Relaxed structures from a DFT study of cyclo[CH(SiCl)CHCHCHCH] adsorbed on Si-terminated TaSi2(10-12)

They can include metastable forms and reference structures, such as a clean host or a free molecule. Learned potentials proposed many of the starting structures, and made any amorphous part.

A slab (C5ClH5Si61Ta27), relaxed in rev-vdW-DF2 with the first 45 atoms held:
99
Lattice="14.3049 0 0 -4.6427 10.6756 0 0 0 25" pbc="T T F"
Si 10.787 1.638 6
Si 6.519 2.264 6.038
Si -0.298 5.197 6
Si 9.74 5.822 6.038
Si 2.923 8.755 6
Si -1.344 9.381 6.038
Si 13.721 0.529 6.488
Si 2.636 4.087 6.488
Si 5.857 7.646 6.488
Ta 8.317 0.564 6.88
Si 4.068 1.101 6.86
Ta 11.538 4.123 6.88
Si 7.289 4.66 6.86
Ta 0.454 7.681 6.88
Si 10.509 8.218 6.86
Ta 0.257 3.004 7.31
Ta 3.478 6.563 7.31
Ta 6.698 10.121 7.31
Ta 1.67 0.107 7.74
Ta 4.891 3.665 7.74
Ta 8.112 7.224 7.74
Si 9.069 3.049 7.759
Si -2.015 6.607 7.759
Si 1.205 10.166 7.759
Si 12.182 1.921 8.132
Si 1.098 5.48 8.132
Si 4.319 9.038 8.132
Si 6.761 2.045 8.581
Si 2.493 2.671 8.62
Si 9.981 5.604 8.581
Si 5.714 6.229 8.62
Si -1.103 9.162 8.581
Si 8.935 9.788 8.62
Si 9.695 0.936 9.069
Si -1.389 4.494 9.069
Si 1.831 8.053 9.069
Si 0.042 1.508 9.442
Si 3.263 5.067 9.442
Si 6.483 8.625 9.442
Ta 4.291 0.971 9.461
Ta 7.512 4.53 9.461
Ta 10.733 8.088 9.461
Ta 10.536 3.411 9.891
Ta -0.548 6.97 9.891
Ta 2.672 10.528 9.891
Ta 11.945 0.517 10.297
Si 5.049 3.441 10.327
Ta 0.875 4.071 10.298
Si 8.27 7.001 10.306
Ta 4.085 7.624 10.285
Si -2.802 10.57 10.326
Si 8.172 2.32 10.705
Si 11.398 5.882 10.683
Si 0.314 9.448 10.693
Si 12.776 3.092 11.169
Si 5.922 6.027 11.247
Si 1.681 6.643 11.161
Si 9.133 9.56 11.212
Si 4.92 10.175 11.159
Si 2.698 2.448 11.362
Si 8.875 4.923 11.704
Si -2.231 8.475 11.717
Si 5.616 1.346 11.802
Ta 0.261 1.408 12.02
Ta 3.5 5.012 11.989
Ta 6.733 8.521 12.024
Si 10.425 1.905 12.183
Si -0.699 5.477 12.205
Si 2.557 9.039 12.222
Ta 6.565 3.794 12.424
Ta 9.765 7.336 12.377
Ta 3.297 0.168 12.451
Ta 11.147 4.487 12.831
Ta 0.045 8.016 12.79
Si 12.219 0.272 12.935
Ta 7.943 0.94 12.863
Si 1.095 3.847 12.936
Si 4.343 7.396 12.928
Si 7.38 6.235 13.231
Si -3.825 9.772 13.217
Si 4.255 2.917 13.299
Si 12.741 2.64 13.578
Si 8.967 3.309 13.606
Si 1.692 6.216 13.575
Si -2.198 6.877 13.621
Si 4.966 9.804 13.575
Si 1.028 10.339 13.698
Si 6.753 2.344 14.739
H 1.827 1.313 14.896
C 2.901 1.175 15.001
C 3.869 2.314 15.089
C -1.116 10.654 15.226
H -1.614 9.689 15.317
C 5.001 0.177 15.449
C 5.168 1.693 15.662
H 3.5 3.172 15.673
H 0.8 10.229 16.24
Cl 7.793 3.28 16.38
H 5.278 1.94 16.73

A slab (C5ClH5Si61Ta27), relaxed in rev-vdW-DF2 with the first 45 atoms held:
99
Lattice="14.3049 0 0 -4.6427 10.6756 0 0 0 25" pbc="T T F"
Si 10.787 1.638 6
Si 6.519 2.264 6.038
Si -0.298 5.197 6
Si 9.74 5.822 6.038
Si 2.923 8.755 6
Si -1.344 9.381 6.038
Si 13.721 0.529 6.488
Si 2.636 4.087 6.488
Si 5.857 7.646 6.488
Ta 8.317 0.564 6.88
Si 4.068 1.101 6.86
Ta 11.538 4.123 6.88
Si 7.289 4.66 6.86
Ta 0.454 7.681 6.88
Si 10.509 8.218 6.86
Ta 0.257 3.004 7.31
Ta 3.478 6.563 7.31
Ta 6.698 10.121 7.31
Ta 1.67 0.107 7.74
Ta 4.891 3.665 7.74
Ta 8.112 7.224 7.74
Si 9.069 3.049 7.759
Si -2.015 6.607 7.759
Si 1.205 10.166 7.759
Si 12.182 1.921 8.132
Si 1.098 5.48 8.132
Si 4.319 9.038 8.132
Si 6.761 2.045 8.581
Si 2.493 2.671 8.62
Si 9.981 5.604 8.581
Si 5.714 6.229 8.62
Si -1.103 9.162 8.581
Si 8.935 9.788 8.62
Si 9.695 0.936 9.069
Si -1.389 4.494 9.069
Si 1.831 8.053 9.069
Si 0.042 1.508 9.442
Si 3.263 5.067 9.442
Si 6.483 8.625 9.442
Ta 4.291 0.971 9.461
Ta 7.512 4.53 9.461
Ta 10.733 8.088 9.461
Ta 10.536 3.411 9.891
Ta -0.548 6.97 9.891
Ta 2.672 10.528 9.891
Si 5.026 3.438 10.312
Ta 0.856 4.075 10.311
Si 8.259 6.978 10.308
Ta 4.082 7.639 10.316
Si -2.817 10.571 10.318
Ta 11.953 0.518 10.353
Si 8.147 2.324 10.678
Si 11.395 5.9 10.684
Si 0.32 9.443 10.698
Si 9.222 9.55 11.118
Si 12.788 3.153 11.228
Si 5.93 6.01 11.22
Si 1.691 6.637 11.169
Si 2.691 2.46 11.265
Si 4.946 10.24 11.261
Si 5.61 1.372 11.713
Si -2.188 8.48 11.663
Si 8.874 4.92 11.775
Ta 0.271 1.399 12.021
Ta 3.5 4.957 12.025
Ta 6.741 8.489 11.999
Si 10.26 2.002 12.134
Si -0.693 5.48 12.222
Si 2.546 9.024 12.215
Ta 3.303 0.229 12.399
Ta 6.505 3.801 12.389
Ta 9.76 7.362 12.372
Ta 7.866 0.908 12.825
Ta 11.151 4.54 12.848
Ta 0.055 8.037 12.841
Si 4.379 7.312 12.946
Si 1.118 3.796 12.968
Si 8.09 10.398 13.085
Si 4.136 2.663 13.259
Si 7.304 6.227 13.257
Si -3.689 9.746 13.274
Si 12.285 2.044 13.414
Si 1.658 6.18 13.566
Si -2.212 6.952 13.573
Si 4.919 9.572 13.619
Si 0.978 10.425 13.596
Si 8.675 3.201 13.708
Si 9.156 0.692 15.071
C 11.905 3.864 15.249
C 11.827 2.354 15.274
H -1.453 4.401 15.329
C 10.65 4.44 15.314
C 9.575 3.4 15.433
H 10.462 5.498 15.495
C 10.353 2.074 15.719
H 12.564 1.886 15.944
H 8.821 3.628 16.205
H 10.381 1.919 16.812
Cl 3.636 10.64 16.84

A slab (C5ClH5Si61Ta27), relaxed in rev-vdW-DF2 with the first 45 atoms held:
99
Lattice="14.3049 0 0 -4.6427 10.6756 0 0 0 25" pbc="T T F"
Si 10.787 1.638 6
Si 6.519 2.264 6.038
Si -0.298 5.197 6
Si 9.74 5.822 6.038
Si 2.923 8.755 6
Si -1.344 9.381 6.038
Si 13.721 0.529 6.488
Si 2.636 4.087 6.488
Si 5.857 7.646 6.488
Ta 8.317 0.564 6.88
Si 4.068 1.101 6.86
Ta 11.538 4.123 6.88
Si 7.289 4.66 6.86
Ta 0.454 7.681 6.88
Si 10.509 8.218 6.86
Ta 0.257 3.004 7.31
Ta 3.478 6.563 7.31
Ta 6.698 10.121 7.31
Ta 1.67 0.107 7.74
Ta 4.891 3.665 7.74
Ta 8.112 7.224 7.74
Si 9.069 3.049 7.759
Si -2.015 6.607 7.759
Si 1.205 10.166 7.759
Si 12.182 1.921 8.132
Si 1.098 5.48 8.132
Si 4.319 9.038 8.132
Si 6.761 2.045 8.581
Si 2.493 2.671 8.62
Si 9.981 5.604 8.581
Si 5.714 6.229 8.62
Si -1.103 9.162 8.581
Si 8.935 9.788 8.62
Si 9.695 0.936 9.069
Si -1.389 4.494 9.069
Si 1.831 8.053 9.069
Si 0.042 1.508 9.442
Si 3.263 5.067 9.442
Si 6.483 8.625 9.442
Ta 4.291 0.971 9.461
Ta 7.512 4.53 9.461
Ta 10.733 8.088 9.461
Ta 10.536 3.411 9.891
Ta -0.548 6.97 9.891
Ta 2.672 10.528 9.891
Ta 11.942 0.518 10.297
Si 5.066 3.445 10.336
Ta 0.874 4.074 10.297
Si 8.277 6.994 10.31
Ta 4.085 7.632 10.29
Si -2.805 10.563 10.318
Si 8.163 2.328 10.713
Si 11.405 5.879 10.681
Si 0.312 9.447 10.689
Si 12.782 3.092 11.161
Si 5.886 6.002 11.228
Si 1.685 6.641 11.162
Si 9.132 9.562 11.213
Si 4.906 10.195 11.163
Si 2.679 2.437 11.314
Si 8.897 4.887 11.726
Si -2.222 8.472 11.714
Si 5.624 1.329 11.772
Ta 0.261 1.4 12.018
Ta 3.496 5.002 11.994
Ta 6.713 8.554 12.006
Si 10.438 1.901 12.156
Si -0.689 5.47 12.204
Si 2.547 9.03 12.207
Ta 3.299 0.179 12.43
Ta 9.793 7.335 12.369
Ta 6.551 3.792 12.471
Ta 11.161 4.487 12.835
Ta 0.047 8.003 12.782
Si 12.219 0.277 12.941
Ta 7.934 0.957 12.889
Si 1.106 3.832 12.935
Si 4.312 7.383 12.945
Si 7.443 6.361 13.072
Si -3.814 9.775 13.21
Si 4.187 2.843 13.25
Si 12.77 2.646 13.567
Si 9.054 3.238 13.624
Si 1.669 6.19 13.576
Si -2.185 6.878 13.627
Si 4.911 9.74 13.574
Si 0.999 10.306 13.682
Si 6.7 2.138 14.711
H 1.812 1.319 14.869
C 2.882 1.163 14.992
C 3.863 2.292 15.09
Cl 6.673 4.304 15.246
C -1.153 10.631 15.206
H -1.662 9.671 15.288
C 4.962 0.132 15.451
C 5.134 1.638 15.698
H 3.504 3.161 15.661
H 0.748 10.158 16.229
H 5.231 1.883 16.768

A slab (C5ClH5Si61Ta27), relaxed in rev-vdW-DF2 with the first 45 atoms held:
99
Lattice="14.3049 0 0 -4.6427 10.6756 0 0 0 25" pbc="T T F"
Si 10.787 1.638 6
Si 6.519 2.264 6.038
Si -0.298 5.197 6
Si 9.74 5.822 6.038
Si 2.923 8.755 6
Si -1.344 9.381 6.038
Si 13.721 0.529 6.488
Si 2.636 4.087 6.488
Si 5.857 7.646 6.488
Ta 8.317 0.564 6.88
Si 4.068 1.101 6.86
Ta 11.538 4.123 6.88
Si 7.289 4.66 6.86
Ta 0.454 7.681 6.88
Si 10.509 8.218 6.86
Ta 0.257 3.004 7.31
Ta 3.478 6.563 7.31
Ta 6.698 10.121 7.31
Ta 1.67 0.107 7.74
Ta 4.891 3.665 7.74
Ta 8.112 7.224 7.74
Si 9.069 3.049 7.759
Si -2.015 6.607 7.759
Si 1.205 10.166 7.759
Si 12.182 1.921 8.132
Si 1.098 5.48 8.132
Si 4.319 9.038 8.132
Si 6.761 2.045 8.581
Si 2.493 2.671 8.62
Si 9.981 5.604 8.581
Si 5.714 6.229 8.62
Si -1.103 9.162 8.581
Si 8.935 9.788 8.62
Si 9.695 0.936 9.069
Si -1.389 4.494 9.069
Si 1.831 8.053 9.069
Si 0.042 1.508 9.442
Si 3.263 5.067 9.442
Si 6.483 8.625 9.442
Ta 4.291 0.971 9.461
Ta 7.512 4.53 9.461
Ta 10.733 8.088 9.461
Ta 10.536 3.411 9.891
Ta -0.548 6.97 9.891
Ta 2.672 10.528 9.891
Ta 11.955 0.508 10.297
Si 5.044 3.455 10.305
Ta 0.866 4.073 10.303
Si 8.253 6.999 10.31
Ta 4.077 7.633 10.301
Si -2.809 10.568 10.311
Si 8.177 2.328 10.685
Si 11.409 5.872 10.686
Si 0.312 9.439 10.707
Si 12.776 3.076 11.173
Si 5.917 6.016 11.24
Si 1.689 6.627 11.168
Si 4.912 10.195 11.161
Si 2.705 2.465 11.261
Si 9.153 9.56 11.26
Si 5.66 1.388 11.683
Si 8.845 4.917 11.708
Si -2.222 8.483 11.802
Ta 0.282 1.424 12.015
Ta 3.509 4.966 12.017
Ta 6.717 8.528 12.019
Si 10.395 1.9 12.191
Si -0.671 5.513 12.24
Si 2.543 9.045 12.205
Ta 3.344 0.243 12.377
Ta 6.536 3.794 12.388
Ta 9.747 7.313 12.407
Ta 7.921 0.922 12.823
Ta 11.102 4.41 12.788
Si 12.212 0.251 12.941
Si 4.357 7.395 12.94
Ta 0.066 8.095 12.913
Si 1.13 3.825 12.952
Si 4.152 2.666 13.245
Si 7.328 6.231 13.25
Si -3.772 9.923 13.283
Si 12.714 2.598 13.579
Si 8.865 3.302 13.609
Si 1.754 6.229 13.566
Si -2.308 6.694 13.613
Si 4.921 9.788 13.57
Si 1.048 10.518 13.577
Si 9.74 8.192 14.837
C -0.884 8.286 15.133
H 0.195 8.031 15.277
C -1.91 7.207 15.423
C -1.369 9.488 15.77
H -0.837 10.44 15.767
H -1.525 6.337 15.979
C -3.096 7.916 16.101
Cl 8.181 8.925 16.055
C -2.591 9.292 16.35
H -3.169 10.051 16.876
H 10.782 7.397 16.973

A slab (C5ClH5Si61Ta27), relaxed in rev-vdW-DF2 with the first 45 atoms held:
99
Lattice="14.3049 0 0 -4.6427 10.6756 0 0 0 25" pbc="T T F"
Si 10.787 1.638 6
Si 6.519 2.264 6.038
Si -0.298 5.197 6
Si 9.74 5.822 6.038
Si 2.923 8.755 6
Si -1.344 9.381 6.038
Si 13.721 0.529 6.488
Si 2.636 4.087 6.488
Si 5.857 7.646 6.488
Ta 8.317 0.564 6.88
Si 4.068 1.101 6.86
Ta 11.538 4.123 6.88
Si 7.289 4.66 6.86
Ta 0.454 7.681 6.88
Si 10.509 8.218 6.86
Ta 0.257 3.004 7.31
Ta 3.478 6.563 7.31
Ta 6.698 10.121 7.31
Ta 1.67 0.107 7.74
Ta 4.891 3.665 7.74
Ta 8.112 7.224 7.74
Si 9.069 3.049 7.759
Si -2.015 6.607 7.759
Si 1.205 10.166 7.759
Si 12.182 1.921 8.132
Si 1.098 5.48 8.132
Si 4.319 9.038 8.132
Si 6.761 2.045 8.581
Si 2.493 2.671 8.62
Si 9.981 5.604 8.581
Si 5.714 6.229 8.62
Si -1.103 9.162 8.581
Si 8.935 9.788 8.62
Si 9.695 0.936 9.069
Si -1.389 4.494 9.069
Si 1.831 8.053 9.069
Si 0.042 1.508 9.442
Si 3.263 5.067 9.442
Si 6.483 8.625 9.442
Ta 4.291 0.971 9.461
Ta 7.512 4.53 9.461
Ta 10.733 8.088 9.461
Ta 10.536 3.411 9.891
Ta -0.548 6.97 9.891
Ta 2.672 10.528 9.891
Ta 11.95 0.504 10.294
Si 5.045 3.448 10.318
Ta 0.863 4.073 10.3
Si 8.273 7.018 10.312
Ta 4.096 7.624 10.299
Si -2.819 10.562 10.311
Si 8.194 2.323 10.693
Si 11.403 5.881 10.688
Si 0.312 9.443 10.694
Si 2.699 2.455 11.244
Si 12.776 3.075 11.167
Si 1.687 6.639 11.168
Si 4.904 10.2 11.183
Si 5.945 6.003 11.32
Si 9.15 9.581 11.258
Si 5.637 1.353 11.715
Si -2.213 8.487 11.72
Si 8.831 4.958 11.75
Ta 0.286 1.413 12.026
Ta 3.494 4.974 12.018
Ta 6.72 8.549 12.014
Si 10.415 1.918 12.209
Si -0.68 5.484 12.205
Si 2.527 9.033 12.191
Ta 3.322 0.232 12.386
Ta 6.551 3.736 12.432
Ta 9.784 7.357 12.391
Ta 7.906 0.897 12.823
Ta 11.131 4.493 12.809
Ta 0.051 8.034 12.839
Si 12.214 0.272 12.944
Si 1.125 3.837 12.943
Si 4.319 7.371 12.944
Si 4.12 2.671 13.25
Si 7.443 6.408 13.343
Si -3.724 9.792 13.255
Si 12.785 2.677 13.571
Si 8.86 3.266 13.6
Si 1.689 6.214 13.575
Si -2.205 6.865 13.613
Si 4.843 9.7 13.587
Si 1.003 10.416 13.613
Si 6.543 4.758 14.793
H 9.941 1.63 15.728
C 9.059 3.68 15.786
H 9.946 4.31 15.827
C 9.079 2.267 15.933
Cl 4.916 5.473 15.955
C 7.73 4.159 16.264
C 7.817 1.826 16.422
H 7.529 0.786 16.558
C 7.027 2.926 16.672
H 5.999 2.907 17.034
H 7.748 5.003 16.969
